Relaxed surfaces of Nb2WRe5N12 (Amm2)

Miller indices refer to the conventional cell with roughly a = 10.5 Å, b = 8.5 Å, c = 4.9 Å. A slab's termination, or an adsorbate's site, needn't be the most stable one. Unless it was free, the lattice is the bulk crystal's, which may come from another functional.

A (231) slab (60 N, 10 Nb, 25 Re and 5 W atoms), relaxed in r2SCAN with the first 38 atoms held:
100
Lattice="8.5294 0 0 -0.0018 11.6181 0 0 0 26.3217" pbc="T T F"
N -0.001 8.651 11.121
N 2.878 8.68 11.06
N 5.645 8.681 11.057
Re 1.444 7.207 11.285
Re 4.263 7.19 11.322
Re 7.084 7.207 11.286
N 0.004 2.575 11.837
N 5.663 2.548 11.853
N 2.856 2.569 11.851
N 1.382 5.394 12.238
N 7.144 5.393 12.24
N 4.265 5.365 12.302
Re 8.517 0.731 12.711
W 2.8 0.686 12.807
Re 5.75 0.674 12.831
N 1.397 10.8 12.997
N 4.268 10.794 12.965
N 7.12 10.788 12.979
Nb 4.264 3.296 13.096
Nb -0.001 9.366 13.218
N 1.382 7.637 13.288
N 7.144 7.636 13.291
N 4.265 7.607 13.351
Re 2.82 6.163 13.516
Re 5.71 6.163 13.516
Re 0 6.146 13.552
N 1.399 1.504 14.084
N 4.27 1.531 14.068
N 7.122 1.525 14.081
N 0.001 4.321 14.532
N 2.88 4.348 14.471
N 5.647 4.35 14.469
Re 4.251 11.305 14.942
W 7.064 11.26 15.038
Re 1.485 11.248 15.062
N 2.856 9.744 15.209
N 0.004 9.75 15.196
N 5.663 9.755 15.227
N 5.562 4.328 7.303
N 2.828 4.606 7.444
N 4.269 7.543 7.947
N 4.241 1.614 8.446
W 2.728 2.97 8.411
Re 5.764 2.996 8.415
Nb 4.112 5.539 8.427
N 1.342 1.377 8.514
N 7.159 1.381 8.51
Re 8.519 2.89 8.572
N 1.393 9.712 8.733
N 7.134 9.716 8.732
Nb 8.518 11.138 8.831
N 4.261 9.799 8.914
Re 2.821 8.362 9.096
Re 5.706 8.367 9.106
Re 0.002 8.323 9.209
N 4.241 3.733 9.62
N 1.474 3.624 9.76
N 7.045 3.636 9.751
N -0.001 6.417 9.956
N 2.87 6.469 9.979
N 5.678 6.487 9.984
Re 4.261 1.802 10.473
Re 1.452 1.727 10.604
W 7.074 1.728 10.586
N 0.003 0.237 10.704
N 2.867 0.268 10.756
N 5.654 0.256 10.781
Nb 8.515 4.553 10.802
Nb 4.261 10.369 10.768
Nb 0.002 2.217 15.492
N 2.89 6.61 15.527
N 5.654 6.61 15.531
N 0.002 6.634 15.583
Nb 4.306 8.209 15.553
Re 1.455 5.165 15.712
Re 7.085 5.16 15.712
Re 4.264 5.086 15.815
N 2.865 0.372 16.337
N 5.652 0.389 16.323
N 0.013 0.427 16.376
N 1.466 3.268 16.496
N 7.068 3.27 16.496
N 4.263 3.158 16.646
Re 8.496 10.124 17.087
W 2.811 10.108 17.229
Re 5.7 10.098 17.191
N 4.199 8.664 17.417
Nb 8.516 7.33 17.483
N 1.36 8.713 17.585
N 7.106 8.753 17.603
Re 0 3.984 17.707
Re 2.744 3.883 17.836
Re 5.793 3.896 17.831
N 1.379 5.48 17.795
N 7.142 5.478 17.797
Nb 4.305 1.319 17.874
N 4.267 5.239 17.86
N 4.254 10.97 18.362
N 5.647 2.396 18.848
N 2.904 2.416 18.856

A (101) slab (60 N, 10 Nb, 25 Re and 5 W atoms), relaxed in r2SCAN with the first 38 atoms held:
100
Lattice="8.5321 0 0 0 11.6174 0 0 0 26.3107" pbc="T T F"
N 1.413 10.783 11.103
N 4.266 10.815 11.129
N 7.119 10.783 11.103
Re 2.767 0.683 11.278
Re 5.765 0.683 11.278
W 0 0.716 11.35
N 1.382 5.392 11.85
N 4.266 5.364 11.791
N 7.151 5.392 11.85
N 2.853 2.564 12.231
N 5.679 2.564 12.231
N 0 2.563 12.272
Re 1.445 7.205 12.804
Re 4.266 7.188 12.767
Re 7.087 7.205 12.804
N 0 8.651 12.971
N 2.884 8.678 13.03
N 5.648 8.678 13.03
Nb 4.266 10.408 13.103
Nb 0 4.339 13.225
N 2.853 0.209 13.333
N 5.679 0.209 13.333
N 0 0.241 13.359
Re 1.499 1.726 13.508
Re 7.033 1.726 13.508
W 4.266 1.76 13.58
N 0 6.407 14.021
N 2.884 6.436 14.08
N 5.648 6.436 14.08
N 1.413 3.608 14.461
N 4.266 3.607 14.502
N 7.119 3.608 14.461
Re 0 8.231 14.996
Re 2.821 8.249 15.034
Re 5.711 8.249 15.034
N 4.266 9.695 15.201
N 1.382 9.721 15.26
N 7.151 9.721 15.26
N 1.357 3.45 7.457
N 7.175 3.45 7.457
N 0 0.374 7.965
Nb 0 2.363 8.443
Re 1.535 4.921 8.485
Re 6.998 4.921 8.485
N 0 6.265 8.454
N 2.884 6.514 8.525
N 5.648 6.514 8.525
Re 4.266 5.025 8.599
Nb 4.266 8.373 8.839
N 2.881 9.765 8.79
N 5.651 9.765 8.79
N 0 9.716 8.881
Re 1.433 11.155 9.124
Re 7.099 11.155 9.124
W 4.266 11.178 9.201
N 0 4.187 9.669
N 2.815 4.305 9.82
N 5.717 4.305 9.82
N 4.266 1.472 9.94
N 1.408 1.426 9.981
N 7.124 1.426 9.981
Re 0 6.122 10.498
Re 2.817 6.202 10.61
Re 5.716 6.202 10.61
N 4.266 7.671 10.742
Nb 0 9.241 10.75
Nb 4.266 3.255 10.842
N 1.381 7.647 10.786
N 7.151 7.647 10.786
Nb 4.266 5.615 15.463
Nb 0 11.433 15.544
N 1.394 1.317 15.555
N 4.266 1.283 15.622
N 7.138 1.317 15.555
Re 2.822 2.778 15.732
Re 5.71 2.778 15.732
W 0 2.857 15.865
N 1.404 7.521 16.336
N 7.128 7.521 16.336
N 4.266 7.45 16.379
N 2.837 4.671 16.575
N 5.695 4.671 16.575
N 0 4.801 16.705
Re 4.266 9.354 17.111
Re 1.44 9.404 17.21
Re 7.092 9.404 17.21
N 0 10.831 17.399
Nb 4.266 0.542 17.491
N 2.872 10.755 17.585
N 5.66 10.755 17.585
N 2.913 2.424 17.806
N 5.619 2.424 17.806
W 4.266 3.934 17.831
N 0 2.685 17.885
Re 1.536 4.038 17.898
Re 6.996 4.038 17.898
Nb 0 6.561 17.929
N 0 8.57 18.357
N 1.353 5.504 18.942
N 7.179 5.504 18.942

A (411) slab (60 N, 10 Nb, 25 Re and 5 W atoms), relaxed in r2SCAN with the first 36 atoms held:
100
Lattice="4.9255 0 0 -0.0063 20.043 0 0 0 25.949" pbc="T T F"
N 0.808 1.864 11.095
N 4.125 11.849 11.066
N 1.664 6.919 11.198
N 3.266 16.931 11.152
Re 0.832 8.793 11.496
W 4.074 18.797 11.507
N 3.297 0.687 11.842
N 1.593 10.673 11.791
N 4.057 5.744 11.923
N 0.829 15.735 11.868
Re 3.296 7.623 12.218
Re 1.585 17.678 12.197
N 4.124 9.494 12.519
N 1.663 4.564 12.65
N 3.278 14.533 12.61
N 0.813 19.528 12.584
Nb 0 1.306 12.855
Re 0.793 6.392 12.977
Re 4.182 16.403 12.984
Nb -0.003 11.478 13.1
N 1.664 8.219 13.305
N 3.266 18.277 13.334
N 4.129 3.289 13.437
N 0.804 13.302 13.39
Re 3.296 5.163 13.735
W 1.613 15.167 13.746
N 4.057 7.043 14.03
N 3.294 12.106 14.107
N 0.829 17.101 14.081
N 1.596 2.114 14.162
Re 4.05 14.049 14.436
Re 0.835 3.993 14.457
N 1.663 5.864 14.758
N 0.817 10.903 14.849
N 3.278 15.898 14.823
N 4.127 0.934 14.889
N 0.759 3.397 7.559
N 4.186 13.394 7.561
N 0.803 6.929 7.873
N 4.189 16.91 7.879
Re 1.518 5.133 8.143
Re 3.451 15.151 8.145
N 3.258 1.919 8.222
N 1.678 11.942 8.213
Re 4.025 3.714 8.659
Nb 0.174 8.455 8.662
Re 0.894 13.717 8.673
Nb 4.741 18.516 8.66
N 3.267 5.567 8.777
N 1.73 15.525 8.813
N 0.763 0.518 8.885
N 4.158 10.552 8.885
W 1.582 2.455 9.228
Re 3.336 12.472 9.247
N 3.257 19.385 9.643
N 1.646 9.37 9.652
N 0.709 4.358 9.77
N 4.156 14.338 9.776
Re 4.054 1.26 9.973
Re 0.857 11.271 9.964
N 3.218 3.077 10.411
N 4.126 8.168 10.407
N 1.72 13.086 10.407
N 0.787 18.186 10.361
Nb 2.459 4.965 10.615
Re 1.664 0.009 10.727
Re 3.279 10.038 10.71
Nb 2.432 15.047 10.733
Re 3.273 2.746 15.243
Re 1.662 12.756 15.231
Nb 2.492 17.798 15.178
Nb 2.511 7.818 15.323
N 3.215 9.703 15.517
N 4.127 4.614 15.55
N 0.779 14.633 15.582
N 1.713 19.726 15.565
Re 0.854 1.503 15.978
W 4.052 11.516 15.988
N 0.762 8.369 16.203
N 4.209 18.485 16.177
N 1.64 3.417 16.311
N 3.256 13.45 16.304
Re 3.351 0.302 16.691
Re 1.592 10.289 16.695
N 4.153 2.224 17.068
N 3.127 7.199 17.145
N 0.767 12.237 17.059
Nb 0.132 4.289 17.296
Re 4.026 9.065 17.277
Nb 4.724 14.312 17.268
Re 0.907 19.029 17.311
N 1.65 0.809 17.709
N 3.231 10.835 17.735
Re 3.307 17.729 17.828
W 1.425 7.622 17.916
N 4.085 15.965 17.865
N 0.668 5.826 18.167
N 0.765 9.389 18.428
N 4.099 19.454 18.376
N 1.693 17.96 18.675

A (211) slab (48 N, 8 Nb, 20 Re and 4 W atoms), relaxed in r2SCAN with the first 30 atoms held:
80
Lattice="4.9255 0 0 -0.0032 13.5451 0 0 0 28.0524" pbc="T T F"
N 0.804 13.43 11.847
N 1.664 6.682 11.888
Nb 2.461 4.618 11.994
Nb -0.003 11.614 12.175
N 3.281 2.809 12.341
N 4.124 9.549 12.283
Re 4.053 0.936 12.587
Re 3.296 7.683 12.618
N 3.294 12.539 12.918
N 4.057 5.812 12.96
N 1.664 8.605 13.447
N 0.808 1.877 13.462
Re 0.793 6.773 13.741
Re 1.72 13.538 13.751
N 1.663 4.939 14.036
N 0.817 11.649 14.016
N 4.057 7.735 14.52
N 3.297 1.014 14.556
Re 3.296 5.863 14.863
W 4.078 12.623 14.879
N 4.129 3.996 15.201
N 3.269 10.745 15.16
Nb 0 1.932 15.307
Nb 2.461 8.928 15.488
N 1.663 6.863 15.596
N 0.82 0.124 15.653
Re 0.835 4.998 15.931
Re 1.589 11.796 15.9
N 0.833 9.853 16.231
N 1.596 3.127 16.273
N 0.789 3.782 7.563
N 3.797 6.329 7.649
N 3.669 13.077 7.703
W 4.178 4.577 8.291
N 3.251 2.636 8.516
Re 3.215 11.479 8.535
N 4.171 9.574 8.575
Nb 2.54 0.646 8.799
Nb 0.001 7.229 8.854
N 1.611 12.298 9.107
Re 1.628 3.689 9.306
N 0.781 5.576 9.259
Re 0.842 10.495 9.445
N 0.848 1.752 9.609
N 1.626 8.584 9.602
N 3.298 4.61 10.151
N 4.064 11.395 10.274
Re 4.116 2.697 10.415
Re 3.263 9.502 10.446
N 3.259 0.818 10.67
N 4.105 7.65 10.706
N 0.832 3.659 11.24
N 1.603 10.421 11.307
W 1.621 1.777 11.543
Re 0.84 8.551 11.544
N 4.122 5.932 16.775
N 3.245 12.654 16.778
Re 3.242 4.104 17.052
Re 4.139 10.83 17.058
N 4.063 2.239 17.259
N 3.321 8.941 17.299
N 0.872 11.779 17.841
N 1.568 5.03 17.851
Re 0.787 3.139 18.124
W 1.643 9.854 18.138
N 0.826 7.95 18.196
N 1.585 1.198 18.332
Nb 4.853 6.207 18.812
N 4.113 4.168 18.949
N 3.267 10.87 18.981
Nb 2.401 12.744 18.984
Re 3.228 2.308 19.12
Re 4.156 8.888 19.117
N 3.983 0.505 19.537
N 3.262 7.08 19.763
Re 0.686 1.221 20.026
N 1.579 3.019 20.014
Re 1.618 7.866 20
N 0.781 9.664 20.01
N 1.546 13.176 20.586

A (311) slab (48 N, 8 Nb, 20 Re and 4 W atoms), relaxed in r2SCAN with the first 31 atoms held:
80
Lattice="4.9255 0 0 -2.4675 16.5653 0 0 0 25.3199" pbc="T T F"
W 4.078 5.457 10.632
N 3.294 7.418 10.702
N 1.659 11.368 10.979
Re 0.79 13.224 11.056
N 1.661 15.078 11.134
N 0.833 2.472 11.403
Re 1.589 4.442 11.467
N 0.817 6.327 11.6
Nb -0.003 8.168 11.622
N -0.8 10.211 11.931
Re -1.632 12.108 11.973
N -0.871 14.011 12.011
N 3.281 1.381 12.3
Re 4.185 3.285 12.418
N 3.269 5.189 12.512
N 1.593 9.145 12.808
Re 0.832 11.047 12.846
N 1.659 12.941 12.892
N 0.808 0.266 13.241
Nb 2.458 14.986 13.199
W 1.616 2.163 13.341
N 0.833 4.124 13.411
N -0.802 8.074 13.688
Re 3.255 9.93 13.765
N -0.8 11.784 13.843
N 0.829 15.744 14.112
Re 4.053 1.148 14.176
N 3.281 3.033 14.309
Nb 2.461 4.874 14.331
N 1.664 6.918 14.64
Re 0.832 8.815 14.682
N 1.679 0.968 6.971
N 4.042 3.087 7.525
N 1.627 16.101 7.484
Re 3.286 1.315 7.784
N 0.748 6.941 7.776
N 1.189 10.647 7.76
Nb -0.236 4.791 7.86
W 1.668 8.85 8.077
N -0.826 14.804 8.337
Re 0.904 0.1 8.478
N 3.249 5.826 8.693
Re -0.846 7.757 8.844
N 3.274 9.605 8.947
Nb 2.401 11.365 9.04
N 1.685 13.511 9.181
Re 0.878 15.451 9.283
N 4.21 0.807 9.521
N 0.792 4.696 9.564
Re 1.639 6.604 9.697
N 0.856 8.528 9.809
N -0.852 12.439 10.073
Re -1.619 14.352 10.151
N -0.754 16.22 10.307
Nb 2.496 1.599 10.431
N 3.242 3.567 10.567
N 1.582 10.726 14.726
N -1.614 14.686 15.02
Re 1.689 0.018 15.137
N 0.777 1.896 15.22
N -0.817 5.806 15.31
Re 3.297 7.717 15.59
N -0.819 9.649 15.646
N 0.85 13.487 15.898
W 1.651 15.453 16.049
N 3.287 0.844 16.105
Nb 0.035 11.528 16.147
N 1.72 4.747 16.324
Re 0.846 6.557 16.373
N 1.649 8.397 16.544
Re -0.806 14.453 16.861
Nb -0.166 1.812 16.972
Re 3.393 5.213 17.021
N -1.554 12.58 16.977
N -1.659 16.357 17.04
N -0.782 7.059 17.379
N 4.172 3.517 17.517
Re 1.756 13.223 17.598
N 0.906 11.517 17.764
N 0.858 14.978 17.88

A (110) slab (48 N, 8 Nb, 20 Re and 4 W atoms), relaxed in r2SCAN with the first 32 atoms held:
80
Lattice="4.9239 0 0 0 13.5468 0 0 0 27.5478" pbc="T T F"
N 4.124 5.918 11.291
N 3.271 12.76 11.276
N 1.598 3.124 11.777
N 0.846 9.864 11.805
Re 0.833 4.997 12.119
Re 1.611 11.804 12.161
N 0.809 0.12 12.394
N 1.662 6.865 12.458
Nb 2.461 8.928 12.563
Nb 0 1.932 12.744
N 4.124 3.995 12.85
N 3.271 10.74 12.914
Re 4.073 12.603 13.147
Re 3.295 5.863 13.188
N 3.308 0.996 13.503
N 4.06 7.736 13.531
N 1.662 4.942 14.017
N 0.809 11.647 14.032
W 1.69 0 14.311
Re 0.792 6.773 14.311
N 0.809 1.9 14.59
N 1.662 8.605 14.604
N 4.06 5.811 15.091
N 3.308 12.551 15.118
Re 3.295 7.683 15.433
Re 4.073 0.944 15.475
N 3.271 2.807 15.708
N 4.124 9.552 15.772
Nb 0 11.615 15.877
Nb 2.461 4.618 16.058
N 1.662 6.682 16.163
N 0.809 13.427 16.227
N 0.896 6.424 7.401
N 1.551 13.21 7.466
W 1.778 8.028 7.891
Re 0.68 1.232 8.026
N 1.576 3.027 8.036
N 0.888 9.807 7.997
N 3.982 0.521 8.524
N 3.395 7.285 8.471
Re 3.218 2.321 8.937
Re 4.16 9.096 8.929
Nb 0.035 6.081 9.005
N 4.081 4.18 9.096
N 3.293 10.955 9.054
Nb 2.394 12.795 9.096
N 0.9 7.947 9.628
N 1.572 1.223 9.73
Re 0.786 3.162 9.92
Re 1.672 9.912 9.894
N 1.57 5.052 10.217
N 0.881 11.815 10.224
N 3.317 8.954 10.742
N 4.066 2.253 10.795
Re 3.244 4.112 11.009
W 4.127 10.885 10.999
Re 1.6 1.782 16.507
Re 0.848 8.555 16.507
N 1.613 10.426 16.744
N 0.805 3.678 16.784
N 3.226 0.825 17.382
N 4.133 7.641 17.363
W 4.078 2.689 17.642
Re 3.272 9.495 17.607
N 4.056 11.4 17.775
N 3.307 4.64 17.86
N 1.636 8.597 18.446
N 0.797 1.792 18.477
Re 0.846 10.506 18.603
Re 1.557 3.727 18.667
N 1.594 12.302 18.977
N 0.859 5.555 19.067
Nb 2.525 0.67 19.27
Nb 4.892 7.279 19.27
N 4.179 9.572 19.484
Re 3.203 11.477 19.508
N 3.143 2.727 19.569
Re 4.122 4.613 19.574
N 3.626 6.346 20.273
N 3.65 13.11 20.332

A (210) slab (60 N, 10 Nb, 25 Re and 5 W atoms), relaxed in r2SCAN:
100
Lattice="4.9239 0 0 0 20.0477 0 0 0 25.919" pbc="T T F"
N 3.207 0.26 7.496
N 1.74 10.267 7.556
N 3.24 16.774 7.803
N 1.688 6.753 7.856
Re 3.945 18.52 8.12
N 0.738 1.741 8.167
Re 0.989 8.525 8.154
N 4.192 11.736 8.188
Nb 2.669 15.195 8.632
W 1.564 20.009 8.557
Nb 2.252 5.177 8.661
Re 3.391 9.979 8.652
N 3.17 3.135 8.835
N 4.159 8.146 8.78
N 0.772 18.178 8.817
N 1.746 13.139 8.855
Re 4.008 1.196 9.199
Re 0.923 11.211 9.232
N 0.752 4.306 9.612
N 4.162 14.348 9.618
N 3.134 19.38 9.73
N 1.752 9.342 9.773
Re 1.547 2.388 9.923
Re 3.38 12.428 9.939
N 0.715 0.567 10.348
N 3.201 5.51 10.38
N 4.221 10.617 10.395
N 1.737 15.517 10.375
Nb 4.862 18.729 10.588
W 4.055 3.625 10.683
Nb 4.922 8.683 10.657
Re 0.841 13.656 10.68
N 3.194 1.792 11.025
N 1.735 11.846 11.033
N 0.759 6.749 11.168
N 4.163 16.784 11.18
Re 1.56 4.869 11.474
Re 3.379 14.914 11.5
N 0.803 2.967 11.785
N 4.113 13.006 11.789
N 3.305 7.923 11.899
N 1.615 17.94 11.913
Re 4.056 6.037 12.194
Re 0.868 16.071 12.199
N 3.212 4.161 12.509
N 1.706 14.189 12.489
N 4.159 19.122 12.643
N 0.765 9.107 12.65
Nb 2.44 2.241 12.92
W 1.642 7.262 12.96
Nb 2.44 12.284 12.999
Re 3.282 17.286 12.96
N 0.765 5.418 13.269
N 4.159 15.451 13.276
N 1.706 0.336 13.43
N 3.212 10.364 13.41
Re 4.056 8.488 13.725
Re 0.868 18.501 13.72
N 3.305 6.602 14.02
N 1.615 16.632 14.006
N 4.113 1.519 14.13
N 0.803 11.558 14.134
Re 1.56 9.656 14.445
Re 3.379 19.659 14.419
N 4.163 17.789 14.739
N 0.759 7.776 14.751
N 1.735 2.679 14.886
N 3.194 12.733 14.894
Re 0.841 0.869 15.239
W 4.055 10.9 15.236
Nb 4.922 5.842 15.262
Nb 4.862 15.844 15.331
N 4.221 3.908 15.525
N 3.201 9.015 15.539
N 1.737 19.055 15.544
N 0.715 13.958 15.571
Re 3.38 2.097 15.98
Re 1.547 12.137 15.996
N 1.752 5.183 16.146
N 3.134 15.193 16.189
N 4.162 0.177 16.301
N 0.752 10.219 16.307
Re 0.923 3.314 16.688
Re 4.008 13.328 16.72
N 1.746 1.385 17.064
N 4.159 6.378 17.139
N 3.17 11.389 17.084
N 0.772 16.395 17.102
Re 3.391 4.546 17.267
Nb 2.252 9.348 17.258
Nb 2.669 19.378 17.287
W 1.564 14.564 17.362
N 4.192 2.789 17.731
Re 0.989 6 17.765
N 0.738 12.784 17.752
Re 3.945 16.053 17.799
N 1.688 7.772 18.063
N 3.24 17.798 18.116
N 1.74 4.258 18.363
N 3.207 14.264 18.423

A (100) slab (24 N, 4 Nb, 10 Re and 2 W atoms), relaxed in r2SCAN with the first 14 atoms held:
40
Lattice="4.9239 0 0 0 8.5321 0 0 0 25.3023" pbc="T T F"
N 1.616 0 11.159
N 4.115 1.413 11.177
N 1.653 2.853 11.177
N 4.078 4.266 11.159
N 1.653 5.679 11.177
N 4.115 7.119 11.177
Nb 0 0 12.364
Nb 2.462 4.266 12.364
N 3.326 0 13.899
N 0.8 1.382 13.9
N 3.261 2.884 13.9
N 0.864 4.266 13.899
N 3.261 5.648 13.9
N 0.8 7.151 13.9
Nb 0.056 0 7.594
N 1.739 0 8.522
N 4.121 1.438 8.61
N 4.121 7.094 8.61
N 1.637 2.842 8.683
N 4.063 4.266 8.682
N 1.637 5.69 8.683
W 3.249 0 9.901
Re 0.837 1.461 9.9
Re 3.279 2.844 9.861
W 0.793 4.266 9.864
Re 3.279 5.688 9.861
Re 0.837 7.071 9.9
Re 1.663 0 15.145
Re 1.655 2.797 15.089
Re 1.655 5.735 15.089
Re 4.112 1.412 15.18
Re 4.103 4.266 15.208
Re 4.112 7.12 15.18
N 0.841 1.418 16.338
N 0.841 7.114 16.338
N 3.309 0 16.361
N 3.178 2.808 16.428
N 3.178 5.724 16.428
N 0.323 4.266 16.911
Nb 2.115 4.266 17.333

A (311) slab (48 N, 8 Nb, 20 Re and 4 W atoms), relaxed in r2SCAN with the first 31 atoms held:
80
Lattice="4.9255 0 0 -2.4675 16.5653 0 0 0 25.3265" pbc="T T F"
Re 0.832 11.047 10.645
N 1.659 12.941 10.69
N 0.808 0.266 11.039
Nb 2.458 14.986 10.997
W 1.616 2.163 11.139
N 0.833 4.124 11.21
N -0.802 8.074 11.486
Re 3.255 9.93 11.563
N -0.8 11.784 11.641
N 0.829 15.744 11.91
Re 4.053 1.148 11.974
N 3.281 3.033 12.107
Nb 2.461 4.874 12.13
N 1.664 6.918 12.438
Re 0.832 8.815 12.481
N 1.593 10.717 12.519
N -1.648 14.652 12.808
Re -0.744 16.556 12.926
N 0.808 1.895 13.019
N -0.868 5.851 13.315
Re 3.296 7.753 13.354
N -0.802 9.648 13.399
Nb -0.003 11.692 13.706
N 0.804 13.538 13.748
W 1.613 15.435 13.848
N 3.297 0.83 13.919
N 1.663 4.78 14.195
Re 0.793 6.636 14.272
N 1.664 8.49 14.35
N -1.632 12.45 14.619
Re -0.876 14.419 14.683
N 0.906 4.873 7.44
N 0.921 8.296 7.559
Re 1.779 6.624 7.762
N -0.769 16.349 7.807
N -0.781 12.803 7.952
N 3.274 3.505 8.274
Re -1.534 14.649 8.309
Nb 2.287 1.48 8.353
N 3.384 7.304 8.443
W -0.771 5.393 8.455
N 1.648 11.467 8.783
Re 0.846 13.307 8.957
N 1.719 15.12 9.005
N 0.823 2.476 9.219
Nb 0.016 8.34 9.189
Re 1.676 4.412 9.299
N 0.876 6.333 9.44
N -0.818 10.215 9.676
Re -1.629 12.144 9.739
N -0.816 14.056 10.019
N 3.255 1.391 10.092
Re 4.128 3.281 10.195
N 3.333 5.195 10.309
N 1.583 9.136 10.603
N -1.673 16.293 14.771
Nb 0.021 1.69 14.921
N 4.179 3.641 15.01
Re 3.309 5.509 15.172
N -0.851 7.418 15.253
N 0.841 11.36 15.494
Re 1.623 13.281 15.639
N 0.763 15.176 15.738
N 1.753 2.476 15.796
Re 0.882 4.402 16.04
N 1.684 6.339 16.146
Nb 2.385 8.513 16.331
N 3.295 10.228 16.448
W -0.889 12.088 16.493
N -1.709 14.05 16.625
Re 3.374 3.194 16.834
N 4.109 5.05 16.988
Re 1.639 11.049 17.205
Nb -0.239 15.038 17.442
Re 0.837 1.945 17.536
N 1.172 9.237 17.575
N 0.703 12.944 17.551
N 1.6 0.201 17.829
N 1.636 3.728 17.837
N 4.148 2.296 18.33

A (320) slab (48 N, 8 Nb, 20 Re and 4 W atoms), relaxed in r2SCAN with the first 31 atoms held:
80
Lattice="4.9239 0 0 2.462 16.5684 0 0 0 25.3261" pbc="T T F"
Re 3.295 5.521 10.643
N 4.124 3.622 10.685
Nb 4.923 1.579 10.994
N 3.271 16.302 11.013
N 3.308 12.459 11.196
Re 4.073 14.431 11.158
N 1.662 8.49 11.482
N 1.662 4.783 11.64
Re 5.716 6.637 11.561
N 3.308 0.814 11.925
Re 6.535 15.411 11.964
Nb 4.923 11.694 12.127
N 5.733 13.539 12.108
N 4.124 9.651 12.436
N 4.06 5.85 12.517
Re 3.295 7.753 12.478
N 0.809 1.918 12.809
W 1.69 0 12.915
N 3.271 14.651 13.022
N 1.598 10.719 13.313
N 1.662 6.918 13.394
Re 5.757 8.816 13.352
N 3.271 3.029 13.723
Nb 2.461 4.875 13.704
Re 4.073 1.158 13.867
N 5.77 15.754 13.906
N 4.124 11.785 14.191
N 4.124 8.078 14.349
Re 3.254 9.932 14.27
N 0.846 4.11 14.634
Re 1.611 2.138 14.673
N 3.335 11.7 7.421
N 3.339 8.267 7.554
W 4.227 9.938 7.683
N 1.686 0.219 7.789
N 1.681 3.766 7.947
Re 0.93 1.914 8.303
N 5.713 13.084 8.259
N 5.829 9.32 8.428
Nb 4.753 15.09 8.362
Re 1.673 11.216 8.479
N 4.111 5.102 8.781
N 4.185 1.448 9.017
Re 3.305 3.263 8.95
Nb 2.461 8.271 9.182
N 3.284 14.114 9.221
Re 4.128 12.165 9.28
N 3.329 10.212 9.399
Re 0.834 4.423 9.735
N 1.648 6.36 9.679
N 1.646 2.511 10.015
N 5.701 15.201 10.104
W 6.575 13.294 10.187
N 5.749 11.375 10.31
N 4.043 7.432 10.598
N 0.78 0.267 14.763
Nb 2.493 14.853 14.912
N 6.636 12.924 15.012
Re 5.767 11.055 15.17
N 1.614 9.15 15.25
N 3.286 5.207 15.511
W 4.065 3.278 15.64
N 3.225 1.362 15.744
N 4.215 14.09 15.803
Re 3.344 12.16 16.038
N 4.145 10.222 16.141
Nb 4.865 8.04 16.326
Re 1.572 4.456 16.503
N 5.763 6.318 16.463
N 0.768 2.508 16.622
Re 5.832 13.373 16.841
N 6.566 11.515 16.987
Re 4.12 5.494 17.209
Nb 2.225 1.501 17.447
N 3.16 3.624 17.546
N 3.617 7.309 17.523
Re 3.287 14.606 17.545
N 4.094 12.827 17.839
N 4.031 16.358 17.838
N 6.601 14.249 18.348

A (102) slab (60 N, 10 Nb, 25 Re and 5 W atoms), relaxed in r2SCAN with the first 40 atoms held:
100
Lattice="8.5321 0 0 -4.2661 10.8065 0 0 0 27.7097" pbc="T T F"
N -1.382 7.268 11.62
N 1.382 7.268 11.62
N 4.266 7.254 11.557
N 0 2.002 12.014
N 2.853 2.011 11.974
N 5.679 2.011 11.974
Nb 0 8.946 12.048
N 4.266 4.842 12.122
N -1.382 4.857 12.184
N 1.382 4.857 12.184
N -1.413 10.286 12.566
N 1.413 10.286 12.566
N 4.266 10.312 12.598
Re 1.499 0.928 13.051
W 4.266 0.946 13.128
Re 7.033 0.928 13.051
Nb 0 3.543 13.313
Re -1.445 6.434 13.492
Re 1.445 6.434 13.492
Re 4.266 6.425 13.452
N -2.884 7.829 14.018
N 0 7.815 13.954
N 2.884 7.829 14.018
N 1.413 2.572 14.371
N 4.266 2.563 14.411
N 7.119 2.572 14.371
Nb 4.266 9.507 14.446
N 0 5.403 14.519
N 2.884 5.418 14.582
N 5.648 5.418 14.582
N 1.413 0.04 14.964
N 7.119 0.04 14.964
N 4.266 0.066 14.996
Re 2.767 1.489 15.448
Re 5.765 1.489 15.448
W 0 1.507 15.525
Nb 4.266 4.104 15.71
Re 0 6.986 15.849
Re 2.821 6.995 15.889
Re 5.711 6.995 15.889
N -1.353 3.888 7.5
N 1.353 3.888 7.5
Nb 0 2.508 8.745
Re -1.554 5.053 8.765
Re 1.554 5.053 8.765
Re 4.266 5.181 8.94
N 0 6.37 9.04
N 2.898 6.659 9.166
N 5.634 6.659 9.166
N 1.377 1.379 9.547
N 7.155 1.379 9.547
N 4.266 1.313 9.609
N 0 4.128 9.852
Nb 4.266 8.385 9.902
N 2.835 4.203 9.97
N 5.698 4.203 9.97
N -2.893 9.724 10.149
N 2.893 9.724 10.149
N 0 9.77 10.217
Re 2.831 0.323 10.613
Re 5.702 0.323 10.613
W 0 0.359 10.67
Nb 4.266 2.926 10.738
Re 0 5.859 11.034
Re 2.802 5.891 11.141
Re 5.731 5.891 11.141
N 4.266 8.405 16.307
N -1.384 8.416 16.37
N 1.384 8.416 16.37
N 2.829 3.093 16.755
N 5.703 3.093 16.755
N 0 3.051 16.855
N 4.266 5.945 16.941
N -1.393 6.01 17.019
N 1.393 6.01 17.019
Nb 0 9.97 17.032
N 2.842 0.627 17.317
N 5.69 0.627 17.317
N 0 0.599 17.409
Re 1.441 2.022 17.866
W 4.266 2.044 17.882
Re 7.091 2.022 17.866
Re 4.266 7.667 18.118
Re -1.456 7.703 18.242
Re 1.456 7.703 18.242
Nb 0 4.943 18.368
N 0 9.051 18.733
N -2.858 8.916 18.886
N 2.858 8.916 18.886
Nb 4.266 10.311 19.08
N 4.266 3.627 19.207
N -1.437 3.673 19.187
N 1.437 3.673 19.187
N 0 6.663 19.258
N 1.369 1.213 19.787
N 4.266 1.212 19.761
N 7.163 1.213 19.787
Re 2.904 2.581 20.157
Re 5.628 2.581 20.157
W 0 2.671 20.211
